Relaxed point defects in Ba2Sc2O5 (Ima2)

Each is one defect in a periodic cell, named by the atoms that it adds and removes. Nearby atoms may have rearranged, and its site needn't be the most stable one. Unless it was free, the lattice is the bulk crystal's, which may come from another functional.

Ba in place of one O atom (Ba21O49Sc20, charge +4), loosely relaxed in r2SCAN:
90
Lattice="-8.1557 3.0321 8.9024 8.1557 3.0321 8.9024 -8.1557 9.0964 -2.9675" pbc="T T T"
Sc -4.077 6.646 -0.224
O -5.943 5.998 0.049
Ba -1.815 3.078 0.059
Ba -6.678 9.083 0.331
O -4.124 8.423 0.699
O -0.033 1.467 1.422
O -8.456 10.603 1.541
O -8.345 7.643 1.565
Sc -4.083 2.668 2.731
Sc -4.101 8.768 2.711
Sc 0.042 3.045 2.901
O -2.213 3.344 2.904
Ba -6.425 6.086 2.926
Ba -1.761 6.054 2.9
O -2.209 9.356 2.985
Sc -8.521 9.106 3.094
O -5.998 9.36 3.059
O -10.611 8.825 3.435
O -4.095 7.067 3.741
O -12.209 11.331 3.873
O 0.184 4.588 4.373
O -0.033 7.602 4.418
O -8.161 7.546 4.491
O -8.817 10.676 4.542
Sc -10.796 10.912 5.177
Ba -1.847 3.401 5.62
Sc -4.099 6.508 5.651
Ba -6.354 3.071 5.835
Ba -6.425 9.148 5.85
Ba -1.818 9.061 5.844
Ba 1.704 2.894 5.888
O -5.935 5.748 5.924
Sc -8.092 5.911 5.903
O -2.195 5.96 5.896
Sc 0.111 6.124 5.899
O -6.017 11.773 5.884
Sc -0.32 12.061 5.905
O 2.286 6.44 6.042
O -2.324 11.778 5.978
Ba -9.978 8.484 6.231
O -12.042 10.314 6.746
O 3.988 3.851 6.751
O -4.162 8.139 6.759
O -8.136 4.442 7.427
O 0.151 4.567 7.355
O -8.032 7.532 7.43
O -0.063 7.664 7.374
O -8.303 10.565 7.38
O 0.142 10.653 7.382
Sc 3.979 3.382 8.652
Sc -4.107 8.622 8.666
Ba -6.492 6.13 8.784
Ba -1.714 6.112 8.805
Ba 1.845 6.274 8.835
Ba -6.294 12.043 8.846
Ba -1.923 12.04 8.813
Sc 0.067 3.13 8.901
O -2.163 3.501 8.94
Sc -8.086 9.145 8.902
Sc -0.069 9.119 8.858
O -2.26 9.33 8.884
O -5.934 9.361 8.947
O -10.474 8.81 8.984
Ba -9.771 12.18 8.974
O -4.136 6.896 9.696
O 4.028 5.012 9.782
O -4.066 13.185 9.822
Ba -4.321 3.809 10.072
O 0.204 4.593 10.341
O -8.007 7.555 10.349
O -0.108 7.594 10.34
O -8.2 10.635 10.367
Sc -4.177 6.548 11.677
Sc -4.159 12.649 11.713
O -5.935 5.627 11.837
O -2.502 5.575 11.804
Sc 0.162 6.08 11.801
Ba -6.345 9.27 11.834
O 2.239 6.43 11.884
Ba -1.832 9.114 11.854
O -5.967 11.96 11.927
Sc -8.116 12.167 11.887
O -4.122 8.171 12.769
O 0.153 4.56 13.291
O -0.138 7.559 13.288
O -8.005 13.69 13.357
Ba -1.828 5.966 14.694
Sc -4.109 8.598 14.684
Ba -6.303 12.128 14.812
O -2.195 9.066 15.007

Ba in place of one O atom (Ba21O49Sc20, charge -2), loosely relaxed in r2SCAN:
90
Lattice="-8.1557 3.0321 8.9024 8.1557 3.0321 8.9024 -8.1557 9.0964 -2.9675" pbc="T T T"
Sc -4.077 6.276 -0.266
Ba -6.322 9.139 -0.062
Ba -1.825 3.168 -0.043
O -6.031 5.88 0.013
O -4.077 7.932 0.954
O -8.048 7.604 1.439
O -8.282 10.58 1.429
O -0.139 1.493 1.455
Sc -4.077 2.736 2.678
Sc -4.076 8.694 2.759
Sc -0.062 2.986 2.925
O -2.189 3.333 2.935
Ba -6.308 6.01 2.893
Ba -1.848 6.008 2.896
Sc -8.142 9.111 2.95
O -2.221 9.394 2.949
O -10.388 8.944 3.024
O -5.931 9.395 2.953
O -12.233 11.317 3.775
O -4.078 7.134 3.968
O 0.05 4.537 4.376
O -8.046 7.557 4.39
O -0.111 7.556 4.39
O -8.244 10.622 4.42
Sc -12.233 11.793 5.705
Ba 1.805 2.972 5.818
Sc -4.078 6.469 5.819
Ba -6.418 3.121 5.912
Ba -1.737 3.12 5.911
Sc -8.2 6.034 5.869
Sc 0.042 6.033 5.868
O 2.166 6.122 5.858
Ba -6.338 9.103 5.91
Ba -1.818 9.101 5.908
O -5.939 5.776 5.995
O -2.22 5.773 5.995
Ba -9.896 9.071 5.97
O -5.948 11.734 6.088
O -2.209 11.732 6.087
O -4.078 8.111 6.918
O -12.233 10.197 6.854
O 4.077 3.725 6.952
O -8.092 7.582 7.334
O -0.063 7.581 7.333
O -8.315 4.509 7.377
O 0.159 4.51 7.378
O -8.306 10.595 7.372
O 0.149 10.594 7.371
Sc 4.078 3.275 8.848
Ba -6.406 5.984 8.831
Ba -1.751 5.987 8.833
Sc -8.179 9.095 8.835
Sc 0.023 9.095 8.836
O -6.023 9.272 8.84
O -2.132 9.272 8.84
Ba -9.988 12.171 8.838
Sc 0.055 3.026 8.879
Sc 8.101 3.026 8.879
O -5.95 3.333 8.907
O -2.203 3.332 8.903
Ba 1.827 6.2 8.861
Sc -4.078 8.719 8.866
O -10.281 8.911 8.919
Ba -6.342 11.991 8.887
Ba -1.814 11.99 8.889
O -4.079 6.919 9.706
O -4.077 13.226 9.684
O 4.078 4.993 9.787
O -8.079 7.536 10.316
O -0.076 7.535 10.315
O -8.263 10.637 10.341
O -8.029 13.613 10.332
O 0.14 4.527 10.357
Sc -4.077 12.715 11.537
Sc -4.077 6.532 11.643
Ba -6.51 9.054 11.673
Ba -1.644 9.052 11.671
Sc 0.062 6.019 11.826
O 2.193 6.369 11.843
O -5.931 5.847 11.903
O -2.224 5.845 11.899
O -5.924 11.979 11.925
Sc -8.167 12.143 11.852
Ba -4.082 10.384 13.126
O -0.051 7.57 13.278
O -8.067 13.654 13.323
Ba -1.807 6.005 14.72
O -2.168 9.158 14.761
Ba -6.411 12.103 14.866
Sc -4.079 8.587 15.198

Ba in place of one O atom (Ba21O49Sc20, charge -4), loosely relaxed in r2SCAN:
90
Lattice="-8.1557 3.0321 8.9024 8.1557 3.0321 8.9024 -8.1557 9.0964 -2.9675" pbc="T T T"
Sc -4.094 6.315 -0.232
Ba -1.863 3.102 -0.1
O -6.074 5.828 -0.097
Ba -6.419 8.977 0.084
O -0.052 1.506 1.394
O -8.076 7.55 1.423
O -4.085 7.352 1.491
Sc -4.089 2.598 2.798
Sc -4.089 8.863 2.801
Sc 0.014 3.036 2.878
O -2.221 3.299 2.919
Ba -6.245 6.065 2.866
Ba -1.935 6.067 2.864
O -10.347 8.771 2.895
Sc -8.191 9.089 2.916
O -6.076 9.281 2.871
O -2.105 9.3 2.867
O -12.241 11.182 3.555
O -4.08 7.541 4.312
O -0.14 1.487 4.353
O 0.084 4.545 4.362
O -8.021 7.547 4.372
O -0.171 7.553 4.369
O -8.258 10.599 4.367
Sc -12.091 11.34 5.511
Ba -6.399 3.083 5.81
Ba -1.767 3.092 5.82
O -5.998 5.741 5.838
Sc -8.141 6.01 5.835
Sc -0.024 6.026 5.84
Sc -4.097 6.331 5.845
Ba -6.233 9.128 5.79
Ba -1.949 9.098 5.789
Ba 1.831 2.931 5.864
O -2.195 5.731 5.868
O 2.054 6.312 5.914
Ba -9.834 8.929 5.904
O -2.195 11.848 5.923
O -6.017 11.868 5.919
Sc -8.172 12.098 5.869
Sc -0.138 12.095 5.879
O 4.052 4.314 6.94
O -4.104 7.788 7.16
O -7.944 7.589 7.338
O -0.242 7.581 7.341
O -8.242 4.516 7.373
O 0.096 4.532 7.356
O -8.238 10.59 7.358
O 0.054 10.599 7.354
O -12.302 10.897 7.491
Sc 4.043 3.332 8.635
Ba -1.769 6.043 8.729
Ba -6.431 6.09 8.719
O -2.194 3.163 8.771
Ba 1.835 6.116 8.8
O -10.269 8.864 8.793
Sc -8.141 9.099 8.84
Sc -0.046 9.078 8.834
Ba -6.369 12.079 8.798
Ba -1.82 12.072 8.83
Sc -4.089 8.687 8.874
O -2.255 9.426 8.95
O -5.923 9.436 8.977
Ba -9.949 12.052 8.965
O -4.095 13.032 9.776
O 4.067 4.901 9.879
O -4.069 7.15 10.106
Ba -4.169 4.468 10.314
O 0.019 4.547 10.306
O -8.084 7.573 10.295
O -0.118 7.558 10.286
O -8.281 10.605 10.319
Sc -4.089 12.421 11.694
Sc -0.028 6.067 11.786
O 2.203 6.339 11.814
Ba -1.769 9.142 11.818
Ba -6.409 9.154 11.823
O -5.991 11.819 11.828
Sc -8.148 12.129 11.817
O -6 5.961 11.851
O -2.163 5.96 11.909
Sc -4.076 6.63 12.07
O -4.091 8.381 12.9
O 0.118 4.517 13.256
O -0.101 7.581 13.265
O -8.065 13.656 13.283
Ba -1.861 5.973 14.755
Sc -4.091 9.042 14.778
O -2.071 9.31 14.832
Ba -6.477 12.01 14.806

Ba in place of one O atom (Ba21O49Sc20, charge +3, atomic moments summing to 0.4 μB), loosely relaxed in r2SCAN:
90
Lattice="-8.1557 3.0321 8.9024 8.1557 3.0321 8.9024 -8.1557 9.0964 -2.9675" pbc="T T T"
Sc -4.062 6.64 -0.242
O -5.933 6.008 0.023
Ba -1.834 3.067 0.058
Ba -6.673 9.085 0.258
O -4.13 8.41 0.693
O -0.136 1.509 1.462
O -8.443 10.61 1.528
O -8.333 7.641 1.556
Sc -4.132 8.759 2.701
Sc -4.098 2.663 2.754
Sc 0.015 3.048 2.914
O -2.238 3.375 2.939
Ba -6.423 6.062 2.92
Ba -1.776 6.066 2.909
O -6.044 9.342 3.045
O -2.256 9.367 2.961
Sc -8.444 9.105 3.078
O -10.587 8.882 3.49
O -4.11 7.074 3.752
O -12.158 11.312 3.861
O 0.19 4.597 4.384
O -0.054 7.609 4.417
O -8.143 7.54 4.487
O -8.719 10.671 4.521
Sc -10.723 10.852 5.12
Ba -1.83 3.412 5.629
Sc -4.1 6.516 5.669
Ba 1.706 2.892 5.881
Ba -6.355 3.067 5.896
Sc -8.081 5.916 5.909
O -2.198 5.96 5.907
Sc 0.117 6.148 5.902
Ba -6.436 9.148 5.877
Ba -1.82 9.105 5.853
O -5.993 11.759 5.913
Sc -0.223 12.09 5.912
O -5.921 5.748 5.96
O 2.296 6.467 6.024
O -2.31 11.808 5.978
Ba -9.977 8.445 6.232
O -11.973 10.253 6.72
O 3.974 3.862 6.753
O -4.158 8.155 6.768
O -8.233 4.478 7.412
O 0.182 4.578 7.355
O -8.032 7.533 7.442
O -0.074 7.661 7.379
O -8.317 10.572 7.384
O 0.042 10.622 7.406
Sc 3.996 3.387 8.661
Sc -4.121 8.595 8.688
Ba -6.511 6.091 8.819
Ba -1.695 6.097 8.817
Ba -1.926 12.035 8.795
Sc 0.085 3.129 8.9
O -2.115 3.459 8.87
Ba 1.847 6.281 8.854
Sc -8.116 9.144 8.911
Sc -0.087 9.122 8.868
O -2.292 9.311 8.938
Ba -6.316 12.058 8.857
Ba -9.807 12.23 8.939
O -10.47 8.802 8.997
O -5.938 9.354 8.969
O -4.121 6.839 9.69
Ba -4.392 3.705 9.838
O 4.026 5.015 9.8
O -4.069 13.165 9.828
O 0.2 4.593 10.341
O -0.091 7.603 10.341
O -8.03 7.568 10.367
O -8.236 10.647 10.355
Sc -4.115 6.483 11.664
Sc -4.152 12.635 11.718
O -5.902 5.607 11.846
Sc 0.09 6.084 11.829
Ba -6.359 9.265 11.828
O -2.282 5.777 11.861
O 2.237 6.425 11.889
Ba -1.821 9.097 11.869
O -5.973 11.964 11.939
Sc -8.143 12.171 11.873
O -4.15 8.134 12.723
O 0.147 4.552 13.305
O -0.099 7.575 13.309
O -8.078 13.679 13.337
Sc -4.131 8.586 14.646
Ba -1.814 5.991 14.745
Ba -6.32 12.184 14.809
O -2.22 9.056 14.954

Ba in place of one O atom (Ba21O49Sc20, charge +1, atomic moments summing to 0.4 μB), loosely relaxed in r2SCAN:
90
Lattice="-8.1557 3.0321 8.9024 8.1557 3.0321 8.9024 -8.1557 9.0964 -2.9675" pbc="T T T"
Sc -4.104 6.57 -0.225
Ba -1.794 3.177 0.002
O -5.952 5.871 0.06
Ba -6.609 8.995 0.16
O -4.093 8.286 0.793
O -0.048 1.496 1.431
O -8.287 10.579 1.439
O -8.161 7.554 1.489
Sc -4.089 2.631 2.774
Sc -4.088 8.619 2.771
Sc 0.051 3.014 2.912
O -2.202 3.293 2.98
Ba -6.432 5.995 2.971
Ba -1.749 5.991 2.97
O -10.421 8.833 2.991
Sc -8.282 9.101 3.001
O -5.942 9.288 3.024
O -2.231 9.296 3.021
O -4.088 6.939 3.847
O 0.236 4.557 4.388
O -8.17 7.576 4.428
O -0.028 7.579 4.422
O -8.266 10.612 4.412
Sc -12.074 11.649 5.232
Ba -6.459 3.185 5.819
Ba -1.693 3.2 5.8
O -6.094 5.878 5.828
O -2.106 5.873 5.841
Sc -4.102 6.291 5.777
Ba 1.807 2.873 5.908
Sc -8.257 6.07 5.895
Sc 0.095 6.076 5.895
Ba -1.844 9.049 5.852
Ba -6.35 9.09 5.853
Sc -0.218 12.096 5.904
Ba -9.963 9.064 5.974
O -5.917 11.807 5.98
O -2.293 11.783 5.988
O 2.25 6.452 6.107
O -4.068 2.201 6.31
O 4.063 3.97 6.797
O -12.297 10.344 6.833
O -4.099 7.947 6.87
O -8.327 4.515 7.398
O 0.176 4.536 7.372
O -8.046 7.606 7.389
O -0.14 7.6 7.386
O -8.236 10.563 7.389
O 0.047 10.575 7.382
Sc 4.045 3.465 8.707
Ba -6.399 6.018 8.696
Ba -1.797 5.989 8.688
Sc -4.093 8.626 8.72
O -2.137 3.2 8.787
Ba -6.357 12.048 8.783
Ba -1.832 12.034 8.832
Sc 0.01 3.018 8.856
Ba 1.759 6.188 8.9
O -10.408 8.902 8.945
Sc -8.069 9.07 8.878
Sc -0.102 9.06 8.879
O -5.913 9.376 8.937
O -2.268 9.364 8.924
Ba -9.74 12.039 9.047
O -4.098 12.979 9.591
O 4.065 5.149 9.763
O -4.093 7.024 9.9
O -7.99 7.543 10.346
O -0.199 7.537 10.343
O -8.055 13.611 10.347
O 0.036 4.549 10.35
O -8.184 10.598 10.391
Ba -4.08 4.118 10.496
Sc -4.093 12.522 11.516
Sc -0.05 6.048 11.818
Sc -4.105 6.698 11.849
Ba -6.358 9.233 11.816
Ba -1.826 9.208 11.816
O 2.183 6.334 11.886
O -5.922 11.892 11.933
Sc -8.057 12.146 11.904
O -5.814 5.685 11.96
O -2.393 5.703 11.988
O -4.096 8.356 12.844
O -0.256 7.588 13.299
O -8.061 13.67 13.333
Ba -1.838 5.914 14.781
Sc -4.091 8.756 14.768
Ba -6.38 12.109 14.863
O -2.272 9.47 15.02

Ba in place of one O atom (Ba21O49Sc20, charge -1, atomic moments summing to 1.3 μB), loosely relaxed in r2SCAN:
90
Lattice="-8.1557 3.0321 8.9024 8.1557 3.0321 8.9024 -8.1557 9.0964 -2.9675" pbc="T T T"
Sc -4.078 6.393 -0.279
Ba -1.81 3.086 -0.06
O -5.948 5.8 0.047
Ba -6.369 9.199 -0.042
O -4.078 8.054 0.88
O -8.051 7.588 1.444
O -8.321 10.581 1.433
O -0.121 1.523 1.454
Sc -4.077 2.673 2.677
Sc -4.077 8.724 2.737
Sc -0.082 2.997 2.926
O -2.246 3.377 2.949
Ba -6.326 6.033 2.909
Ba -1.831 6.033 2.91
Sc -8.181 9.096 2.941
O -10.456 8.875 3.018
O -5.954 9.373 2.966
O -2.199 9.371 2.964
O -12.234 11.355 3.767
O -4.078 7.127 3.901
O 0.054 4.547 4.374
O -8.082 7.559 4.389
O -0.074 7.558 4.39
O -8.313 10.616 4.413
Sc -12.233 11.764 5.713
Sc -4.079 6.451 5.761
Ba 1.756 2.944 5.879
Ba -6.395 3.147 5.889
Ba -1.76 3.146 5.89
O -5.939 5.78 5.941
O -2.219 5.778 5.939
Sc -8.176 6.041 5.87
Sc 0.019 6.041 5.87
O 2.206 6.09 5.893
Ba -6.323 9.164 5.916
Ba -1.833 9.164 5.916
Ba -9.854 9.075 5.96
O -6.066 11.866 5.965
O -2.089 11.865 5.963
O -12.234 10.066 6.743
O -4.078 8.008 6.939
O 4.078 3.586 6.955
O -8.103 7.587 7.334
O -0.054 7.587 7.334
O -8.234 4.534 7.369
O 0.078 4.534 7.369
O -8.325 10.594 7.38
O 0.169 10.594 7.38
Ba -6.345 6.049 8.835
Ba -1.811 6.049 8.836
Ba 1.811 6.118 8.842
Sc -4.078 8.818 8.768
Ba -6.334 11.952 8.825
Ba -1.821 11.953 8.826
Sc -8.162 3.058 8.871
Sc 0.007 3.058 8.871
Sc 4.078 3.182 8.907
O -10.364 8.832 8.95
Sc -8.202 9.078 8.851
Sc 0.046 9.078 8.852
O -6.068 9.234 8.884
O -2.089 9.235 8.884
Ba -9.942 12.229 8.861
O -5.9 3.371 8.968
O -2.253 3.369 8.965
O -4.077 13.174 9.674
O 4.078 4.974 9.76
O -4.078 7.104 9.843
O -8.099 7.523 10.317
O -0.056 7.523 10.316
O -8.26 10.619 10.347
O -7.99 13.613 10.335
O 0.122 4.556 10.357
Sc -4.078 12.763 11.545
Sc -4.078 6.53 11.713
Ba -6.502 9.001 11.674
Ba -1.652 9.001 11.674
Sc 0.082 6.029 11.828
Sc -8.129 12.128 11.843
O -5.94 5.861 11.936
O -2.216 5.858 11.932
O 2.249 6.411 11.855
O -5.857 11.908 11.921
Ba -4.08 10.415 13.245
O -0.055 7.579 13.276
O -7.997 13.649 13.315
Ba -1.756 5.975 14.782
O -2.207 9.124 14.796
Ba -6.458 12.107 14.862
Sc -4.078 8.415 15.159

Ba in place of one O atom (Ba21O49Sc20, charge -3, atomic moments summing to 1.1 μB), relaxed in r2SCAN:
90
Lattice="-8.1557 3.0321 8.9024 8.1557 3.0321 8.9024 -8.1557 9.0964 -2.9675" pbc="T T T"
Sc -4.108 6.334 -0.214
Ba -1.881 3.117 -0.079
O -6.072 5.827 -0.064
Ba -6.41 8.962 0.12
O -0.026 1.505 1.395
O -4.087 7.467 1.415
O -8.08 7.551 1.432
Sc -4.089 2.56 2.803
Sc 0.044 3.033 2.88
O -2.256 3.328 2.942
Ba -6.262 6.076 2.892
Ba -1.916 6.075 2.89
O -10.355 8.794 2.911
Sc -4.087 8.848 2.869
Sc -8.206 9.09 2.933
O -6.076 9.258 2.886
O -2.103 9.286 2.886
O -4.076 7.399 4.247
O -0.126 1.487 4.355
O 0.132 4.55 4.36
O -8.05 7.556 4.386
O -0.146 7.566 4.383
O -8.251 10.599 4.381
Sc -12.065 11.397 5.389
Ba -6.433 3.114 5.799
Ba -1.723 3.123 5.798
O -6.014 5.754 5.827
Sc -8.169 6.027 5.838
Sc 0.004 6.041 5.843
Ba -6.254 9.134 5.805
Ba -1.934 9.097 5.806
Ba 1.841 2.904 5.874
O -2.18 5.743 5.86
Sc -4.098 6.319 5.884
O 2.089 6.357 5.937
Ba -9.884 8.955 5.91
O -6.022 11.868 5.948
Sc -8.162 12.105 5.876
Sc -0.169 12.1 5.888
O -2.196 11.849 5.962
O -4.078 2.213 6.385
O 4.055 4.237 6.924
O -4.105 7.83 7.126
O -7.958 7.594 7.343
O -0.225 7.588 7.34
O -12.378 10.789 7.319
O -8.266 4.522 7.378
O 0.125 4.538 7.356
O -8.259 10.589 7.362
O 0.09 10.6 7.353
Sc 4.038 3.308 8.653
Ba -1.753 6.035 8.716
Ba -6.444 6.097 8.709
O -2.186 3.175 8.753
Ba 1.847 6.124 8.825
O -10.283 8.888 8.795
Sc -8.151 9.096 8.841
Sc -0.041 9.071 8.838
Ba -6.377 12.064 8.8
Ba -1.81 12.058 8.837
Sc -4.088 8.677 8.871
O -2.254 9.42 8.941
O -5.924 9.415 8.972
Ba -9.946 12.038 8.988
O -4.095 12.968 9.735
O 4.066 4.891 9.881
O -4.069 7.126 10.089
Ba -4.17 4.441 10.274
O 0.023 4.549 10.312
O -8.077 7.567 10.298
O -0.133 7.554 10.293
O -8.272 10.605 10.329
Sc -4.088 12.475 11.684
Sc -0.056 6.064 11.783
Ba -6.398 9.172 11.822
Ba -1.779 9.159 11.814
O -5.981 11.846 11.849
Sc -8.131 12.132 11.832
O -5.977 5.908 11.859
O -2.189 5.896 11.896
O 2.239 6.372 11.851
Sc -4.077 6.62 12.052
O -4.087 8.356 12.908
O 0.106 4.518 13.259
O -0.151 7.581 13.268
O -8.06 13.661 13.302
Ba -1.871 5.946 14.757
Sc -4.091 8.968 14.809
Ba -6.413 12.035 14.816
O -2.106 9.352 14.858

Ba in place of one Sc atom (Ba21O50Sc19, charge -1), loosely relaxed in r2SCAN:
90
Lattice="-8.1557 3.0321 8.9024 8.1557 3.0321 8.9024 -8.1557 9.0964 -2.9675" pbc="T T T"
Sc -4.077 6.435 -0.246
O -5.915 5.732 0.005
Ba -6.367 9.197 -0.037
O -4.076 8.09 0.864
O -7.989 7.609 1.449
O -8.28 10.593 1.448
O -0.115 1.52 1.469
Sc -4.076 2.586 2.739
Sc -4.076 8.734 2.743
Ba -6.29 5.965 2.885
Ba -1.861 5.967 2.886
Sc -0.011 3.04 2.951
O -2.255 3.307 3.007
Sc -8.078 9.104 2.954
O -5.904 9.461 2.954
O -2.247 9.459 2.951
O -10.376 8.788 3.077
O -12.232 11.132 3.843
O -4.076 7.13 3.903
O 0.022 4.568 4.405
O -7.849 7.592 4.406
O -0.303 7.591 4.407
O -8.235 10.625 4.422
Sc -12.232 11.639 5.748
Sc -4.077 6.522 5.802
Ba 1.75 3.011 5.902
Ba -6.343 3.066 5.894
Ba -1.808 3.067 5.896
Sc -8.013 6.078 5.911
Sc -0.14 6.077 5.911
Ba -9.84 9.027 5.905
Ba -6.289 9.22 5.909
Ba -1.862 9.22 5.909
Sc -8.143 12.119 5.925
Sc -0.01 12.118 5.925
O -5.826 5.686 6.03
O -2.329 5.685 6.028
O -5.936 11.868 6.03
O -2.218 11.867 6.028
O -9.967 6.416 6.106
O 1.815 6.416 6.11
O -12.233 9.905 6.727
O 4.078 3.808 6.784
O -4.077 8.19 6.898
O -8.185 4.482 7.402
O 0.032 4.483 7.402
O -7.841 7.646 7.409
O -0.312 7.645 7.409
O -8.248 10.588 7.405
O 0.095 10.588 7.405
Sc 4.079 3.437 8.687
Ba -9.901 6.116 8.821
Ba 1.749 6.117 8.822
Sc -4.076 8.618 8.842
Ba -6.393 5.917 8.862
Ba -1.76 5.917 8.862
O -10.395 8.761 8.907
Sc -8.109 9.078 8.872
Sc -0.043 9.078 8.872
Ba -6.377 12.039 8.89
Ba -1.776 12.04 8.89
Ba -9.941 12.228 8.864
O -5.909 3.237 9.018
O -2.242 3.235 9.015
O -5.909 9.383 9.045
O -2.241 9.382 9.043
O -4.077 6.755 9.554
O 4.08 5.15 9.714
O -4.076 13.058 9.79
O -8.075 7.55 10.346
O -0.078 7.55 10.346
O 0.118 4.553 10.372
O -8.32 10.64 10.352
O -8.029 13.625 10.351
Sc -4.077 6.511 11.515
Sc -4.077 12.484 11.693
Ba -6.516 9.194 11.817
Ba -1.635 9.196 11.817
O -5.927 5.85 11.94
O -2.225 5.85 11.937
Sc 0.015 6.072 11.853
O 2.261 6.341 11.913
Sc -8.23 12.135 11.858
O -4.075 8.392 11.964
O -5.934 11.821 11.981
O -0.02 7.598 13.308
O -8.074 13.659 13.324
Ba -4.078 8.989 14.403
Ba -1.749 6.041 14.808
Ba -6.47 12.058 14.805

Sc in place of one O atom (Ba20O49Sc21, charge +1), loosely relaxed in r2SCAN:
90
Lattice="-8.1557 3.0321 8.9024 8.1557 3.0321 8.9024 -8.1557 9.0964 -2.9675" pbc="T T T"
Sc -4.078 6.42 -0.264
Ba -6.299 9.21 -0.117
Ba -1.821 3.099 0.003
O -5.926 5.775 0.045
O -4.077 8.018 0.949
O -7.973 7.607 1.445
O -0.13 1.503 1.468
O -8.301 10.553 1.464
Sc -4.077 2.578 2.768
Sc -4.076 8.692 2.788
Ba -6.254 5.953 2.877
Ba -1.902 5.952 2.876
Sc -0.079 2.99 2.95
O -2.246 3.297 3.041
Sc -7.919 9.102 2.953
O -5.896 9.443 2.98
O -2.255 9.441 2.976
O -10.803 8.517 3.248
O -12.234 11.352 3.771
O -4.077 7.114 3.978
O 0.042 4.558 4.418
O -7.946 7.568 4.383
O -0.211 7.567 4.384
O -8.263 10.612 4.396
Sc -12.233 11.832 5.693
Ba 1.821 2.984 5.822
Ba -6.433 3.145 5.935
Ba -1.723 3.143 5.935
Sc -8.018 6.077 5.865
Sc -0.14 6.076 5.865
Sc -4.079 6.508 5.854
Ba -9.946 9.069 5.86
O -5.949 5.809 6.03
O -2.21 5.807 6.028
Ba -6.341 9.156 5.992
Ba -1.812 9.155 5.992
O -5.961 11.778 6.105
O -2.196 11.776 6.103
O -12.233 10.205 6.813
O -4.077 8.142 6.934
O 4.078 3.725 6.973
O -8.395 4.564 7.347
O 0.238 4.564 7.347
O -8.177 7.576 7.319
O 0.02 7.574 7.32
O -8.333 10.605 7.382
O 0.177 10.605 7.382
Sc -8.256 9.082 8.831
Sc 0.101 9.082 8.83
Ba -10.011 12.243 8.788
Sc 0.051 3.033 8.876
Sc 8.105 3.032 8.875
Sc 4.078 3.316 8.87
O -5.959 3.368 8.886
O -2.194 3.365 8.885
Ba -6.411 6.026 8.89
Ba -1.745 6.024 8.889
Ba 1.821 6.131 8.903
Sc -4.078 8.684 8.9
O -10.386 8.807 8.945
O -6.042 9.243 8.881
O -2.113 9.242 8.881
Ba -6.404 11.95 8.87
Ba -1.752 11.95 8.871
O -4.078 12.987 9.65
O -4.078 6.871 9.693
O 4.078 5.054 9.799
O -8.176 7.508 10.322
O 0.02 7.508 10.322
O -8.337 10.639 10.347
O 0.131 4.538 10.371
O -8.007 13.586 10.366
Sc -4.081 12.728 11.591
Sc -4.078 6.652 11.661
Ba -6.607 9.045 11.699
Ba -1.549 9.046 11.701
O -5.932 5.916 11.913
O -2.223 5.916 11.91
Sc 0.081 6.022 11.853
O 2.249 6.332 11.947
Sc -8.388 12.134 11.855
O -5.515 11.552 12.153
Sc -4.08 10.183 12.882
O -0.044 7.59 13.319
O -8.046 13.644 13.298
O -5.563 9.554 14.321
O -2.594 9.556 14.317
Ba -1.82 6.014 14.723
Ba -6.366 12.1 14.765
Sc -4.078 8.568 15.086

Sc in place of one O atom (Ba20O49Sc21, charge +3), relaxed in r2SCAN:
90
Lattice="-8.1557 3.0321 8.9024 8.1557 3.0321 8.9024 -8.1557 9.0964 -2.9675" pbc="T T T"
Sc -4.113 6.426 -0.147
O -6.023 5.844 -0.004
Ba -6.377 9.172 0.027
O -4.093 8.003 1.043
O -0.209 1.476 1.518
O -8.122 7.633 1.471
O -8.292 10.605 1.506
Sc -3.808 2.627 2.519
Ba -6.357 6.111 2.776
Sc -4.059 8.725 2.872
Sc 0 3.052 2.979
O -2.092 3.371 2.989
Ba -1.82 6.02 2.968
Sc -8.097 9.142 2.994
O -5.939 9.39 3.001
O -10.511 8.92 3.116
O -2.165 9.388 3.11
O -12.641 11.397 3.936
O -4.164 7.139 4.062
O 0.129 4.593 4.433
O -0.071 7.629 4.43
O -8.25 10.611 4.446
O -7.979 7.521 4.46
Sc -4.104 6.264 5.83
Sc -12.06 11.74 5.815
Ba 1.777 2.975 5.878
Ba -1.794 3.106 5.896
O -2.206 5.772 5.933
Sc -8.166 6.035 5.89
Sc 0.068 6.047 5.929
Ba -1.917 8.948 5.901
Ba -9.903 8.998 5.938
Ba -6.306 9.162 5.907
O -2.332 11.612 5.921
O 2.276 6.352 6.045
O -5.935 11.832 6
Sc -0.397 12.066 6.137
O -5.788 5.172 6.196
O 4.117 3.862 6.704
O -12.239 10.125 6.889
O -4.159 7.83 7.03
Sc -6.397 3.576 7.371
O 0.123 4.529 7.375
O -7.945 7.578 7.359
O -0.171 7.592 7.387
O -8.251 10.591 7.4
O 0.055 10.587 7.388
O -8.125 4.559 7.572
Sc 4.051 3.367 8.606
Ba -1.895 5.971 8.736
Ba -9.856 6.226 8.826
Sc -4.076 8.732 8.786
Ba -6.357 11.98 8.787
Sc 0.04 3.038 8.864
O -2.105 3.245 8.865
Ba 1.781 6.18 8.907
O -10.37 8.825 8.902
Sc -8.16 9.121 8.888
Sc -0.092 9.092 8.868
O -2.253 9.464 8.909
Ba -9.997 12.091 8.856
Ba -6.3 6.267 9.037
O -5.949 9.386 8.968
Ba -1.848 12.057 9.065
O 4.214 5.06 9.557
O -4.143 13.327 9.859
O -4.016 7.19 9.984
O -0.291 7.563 10.341
O -8.118 13.584 10.259
O 0.076 4.598 10.356
O -8.039 7.611 10.38
O -8.286 10.644 10.37
O 2.755 6.741 11.449
Sc -0.43 6.047 11.713
Sc -4.136 6.472 11.79
O -5.953 11.872 11.812
Sc -8.119 12.086 11.79
Sc -4.172 12.683 11.763
O -5.991 5.804 11.916
Ba -6.339 9.19 11.865
Ba -1.841 9.255 11.855
O -2.356 5.637 11.998
O -4.07 8.152 12.831
O -0.061 7.534 13.264
O -7.605 14.062 13.362
Ba 2.038 5.934 13.625
Sc -4.039 8.658 14.714
Ba -1.686 5.955 14.828
O -2.11 9.272 14.91
Ba -6.39 12.064 14.855
